Relaxed crystal structures

LaCu7In6O14 (R-3), relaxed in HSE06:
{"group": "R-3", "cell": {"a": 8.939, "c": 17.33}, "sites": [["Cu", "3a", 0, 0, 0], ["Cu", "18f", 0.2538, 0.0515, 0.3328], ["La", "3b", 0, 0, 0.5], ["In", "18f", 0.1435, 0.4352, 0.4992], ["O", "6c", 0, 0, 0.1069], ["O", "18f", 0.2624, 0.0539, 0.4381], ["O", "18f", 0.5261, 0.9042, 0.4394]]}

AcCu7In6O14 (R-3), relaxed in HSE06:
{"group": "R-3", "cell": {"a": 8.993, "c": 17.345}, "sites": [["Cu", "3a", 0, 0, 0], ["Cu", "18f", 0.2581, 0.0525, 0.3325], ["Ac", "3b", 0, 0, 0.5], ["In", "18f", 0.1438, 0.4371, 0.499], ["O", "6c", 0, 0, 0.1072], ["O", "18f", 0.2697, 0.0556, 0.4375], ["O", "18f", 0.5267, 0.9039, 0.4394]]}

AcCu7In6O14 (R-3), relaxed in r2SCANh:
{"group": "R-3", "cell": {"a": 8.965, "c": 17.284}, "sites": [["Cu", "3a", 0, 0, 0], ["Cu", "18f", 0.2606, 0.0538, 0.3325], ["Ac", "3b", 0, 0, 0.5], ["In", "18f", 0.1438, 0.4374, 0.4988], ["O", "6c", 0, 0, 0.107], ["O", "18f", 0.2714, 0.0563, 0.4374], ["O", "18f", 0.5271, 0.9042, 0.439]]}

AcCu8In7O16 (C2/m), relaxed in HSE06:
{"group": "C2/m", "cell": {"a": 11.75, "b": 13.55, "c": 6.105, "beta": 108.72}, "sites": [["Ac", "2a", 0, 0, 0], ["In", "2b", 0, 0.5, 0], ["In", "4g", 0, 0.2547, 0], ["In", "8j", 0.2565, 0.1276, -0.0024], ["Cu", "4i", 0.2674, 0, 0.5005], ["Cu", "4f", 0.25, 0.25, 0.5], ["Cu", "4h", 0, 0.146, 0.5], ["Cu", "4h", 0, 0.3767, 0.5], ["O", "4i", 0.2204, 0, 0.1842], ["O", "8j", 0.9363, 0.1412, 0.1864], ["O", "4i", 0.1942, 0.5, 0.1839], ["O", "8j", 0.1955, 0.2489, 0.1823], ["O", "8j", 0.9493, 0.3765, 0.1806]]}

BaCu6HgIn6O14 (R-3), relaxed in HSE06:
{"group": "R-3", "cell": {"a": 9.005, "c": 17.56}, "sites": [["Hg", "3a", 0, 0, 0], ["Cu", "18f", 0.2654, 0.0577, 0.3322], ["Ba", "3b", 0, 0, 0.5], ["In", "18f", 0.139, 0.4315, 0.4941], ["O", "6c", 0, 0, 0.1143], ["O", "18f", 0.2844, 0.0655, 0.4354], ["O", "18f", 0.5281, 0.9054, 0.4382]]}

BaCu7HgIn7O16 (C2/m), relaxed in HSE06:
{"group": "C2/m", "cell": {"a": 11.745, "b": 13.571, "c": 7.027, "beta": 123.79}, "sites": [["Ba", "2a", 0, 0, 0], ["In", "2b", 0, 0.5, 0], ["In", "4g", 0, 0.2507, 0], ["In", "8j", 0.2649, 0.1297, 0.021], ["Hg", "2c", 0, 0, 0.5], ["Cu", "2d", 0, 0.5, 0.5], ["Cu", "4h", 0, 0.2439, 0.5], ["Cu", "8j", 0.2618, 0.1373, 0.5126], ["O", "4i", 0.8567, 0, 0.1713], ["O", "8j", 0.1654, 0.1455, 0.2005], ["O", "4i", 0.8999, 0.5, 0.1882], ["O", "8j", 0.8975, 0.2434, 0.1852], ["O", "8j", 0.1393, 0.3751, 0.1721]]}

SrCu6HgIn6O14 (R-3), relaxed in HSE06:
{"group": "R-3", "cell": {"a": 8.921, "c": 17.539}, "sites": [["Hg", "3a", 0, 0, 0], ["Cu", "18f", 0.2587, 0.0568, 0.3329], ["Sr", "3b", 0, 0, 0.5], ["In", "18f", 0.1387, 0.4283, 0.494], ["O", "6c", 0, 0, 0.1139], ["O", "18f", 0.2708, 0.0625, 0.4366], ["O", "18f", 0.5269, 0.9064, 0.4381]]}

SrCu6HgIn6O14 (R-3), relaxed in PBEsol:
{"group": "R-3", "cell": {"a": 8.898, "c": 17.496}, "sites": [["Hg", "3a", 0, 0, 0], ["Cu", "18f", 0.2707, 0.0639, 0.3333], ["Sr", "3b", 0, 0, 0.5], ["In", "18f", 0.1394, 0.429, 0.4925], ["O", "6c", 0, 0, 0.1163], ["O", "18f", 0.2703, 0.0639, 0.4364], ["O", "18f", 0.53, 0.9105, 0.4366]]}

BaCu6CdIn6O14 (R-3), relaxed in HSE06:
{"group": "R-3", "cell": {"a": 8.986, "c": 17.602}, "sites": [["Cd", "3a", 0, 0, 0], ["Cu", "18f", 0.2693, 0.0587, 0.3324], ["Ba", "3b", 0, 0, 0.5], ["In", "18f", 0.1405, 0.433, 0.4939], ["O", "6c", 0, 0, 0.116], ["O", "18f", 0.2847, 0.0647, 0.4353], ["O", "18f", 0.5303, 0.9079, 0.4375]]}

BaCu8In7O15F (Cm), relaxed in HSE06:
{"group": "Cm", "cell": {"a": 11.692, "b": 13.673, "c": 6.138, "beta": 108.86}, "sites": [["Ba", "2a", -0.0101, 0, -0.0655], ["In", "2a", 0.4993, 0, 0.0057], ["In", "4b", 0.0034, 0.2522, 0.0013], ["In", "4b", 0.2579, 0.1374, 0.9818], ["In", "4b", 0.7463, 0.1243, 0.0043], ["Cu", "2a", 0.2625, 0, 0.5231], ["Cu", "2a", 0.721, 0, 0.4955], ["Cu", "4b", 0.2555, 0.2531, 0.495], ["Cu", "4b", 0.0081, 0.1497, 0.4885], ["Cu", "4b", -0.0047, 0.3761, 0.5028], ["F", "2a", 0.2218, 0, 0.2037], ["O", "2a", 0.7642, 0, 0.8073], ["O", "4b", 0.9396, 0.1402, 0.1792], ["O", "4b", 0.073, 0.1505, 0.8017], ["O", "2a", 0.6926, 0, 0.186], ["O", "2a", 0.299, 0, 0.835], ["O", "4b", 0.2, 0.2506, 0.1797], ["O", "4b", 0.8088, 0.243, 0.8098], ["O", "4b", 0.9455, 0.3757, 0.1818], ["O", "4b", 0.0472, 0.3771, 0.8233]]}

AcCu8In7O16 (Cmcm), relaxed in HSE06:
{"group": "Cmcm", "cell": {"a": 13.545, "b": 11.749, "c": 11.576}, "sites": [["Ac", "4a", 0, 0, 0], ["In", "4b", 0, 0.5, 0], ["In", "8e", 0.2543, 0, 0], ["In", "16h", 0.1276, 0.2572, 0.9994], ["Cu", "4c", 0, 0.1969, 0.25], ["Cu", "4c", 0, 0.6618, 0.25], ["Cu", "8g", 0.2506, 0.1663, 0.25], ["Cu", "8g", 0.1463, 0.9011, 0.25], ["Cu", "8g", 0.3764, 0.9188, 0.25], ["O", "8f", 0, 0.1896, 0.0924], ["O", "16h", 0.1409, 0.9045, 0.0929], ["O", "8f", 0, 0.6638, 0.0915], ["O", "16h", 0.249, 0.165, 0.0913], ["O", "16h", 0.3763, 0.9195, 0.0904]]}

AcCu8In7O16 (P2/m), relaxed in HSE06:
{"group": "P2/m", "cell": {"a": 5.844, "b": 13.605, "c": 6.104, "beta": 108.62}, "sites": [["Ac", "1a", 0, 0, 0], ["In", "1b", 0, 0.5, 0], ["In", "2i", 0, 0.2606, 0], ["In", "2j", 0.5, 0.1338, 0], ["In", "2j", 0.5, 0.3782, 0], ["Cu", "1g", 0.5, 0, 0.5], ["Cu", "1h", 0.5, 0.5, 0.5], ["Cu", "2l", 0.5, 0.258, 0.5], ["Cu", "2k", 0, 0.1492, 0.5], ["Cu", "2k", 0, 0.3801, 0.5], ["O", "2m", 0.4423, 0, 0.1898], ["O", "4o", 0.8816, 0.1451, 0.1849], ["O", "4o", 0.3924, 0.2565, 0.1823], ["O", "2n", 0.394, 0.5, 0.1816], ["O", "4o", 0.892, 0.3803, 0.1813]]}
